Relaxed structures from a DFT study of gaseous MnMe(CO); name: carbonyl(methyl)manganese

They can include metastable forms and fragments. An ion may have rearranged or come apart. Learned potentials proposed many of the starting structures.

The cation of MnMe(CO) (2 C, 3 H, 1 Mn and 1 O atoms, charge +1, sextet), relaxed in ωB97X-D3(BJ):
7
pbc="F F F"
Mn 0.386 -0.041 -0.269
C -1.248 0.155 0.851
H -1.303 -0.646 1.594
H -2.147 0.11 0.229
H -1.241 1.114 1.377
C 2.318 -0.287 -1.581
O 3.234 -0.404 -2.202

The anion of MnMe(CO) (2 C, 3 H, 1 Mn and 1 O atoms, charge -1, quartet), relaxed in ωB97X-D3(BJ):
7
pbc="F F F"
Mn 0.523 -0.072 -0.357
C -1.178 0.159 0.807
H -1.231 -0.599 1.603
H -2.098 0.067 0.211
H -1.206 1.144 1.297
C 2.112 -0.285 -1.448
O 3.078 -0.413 -2.111
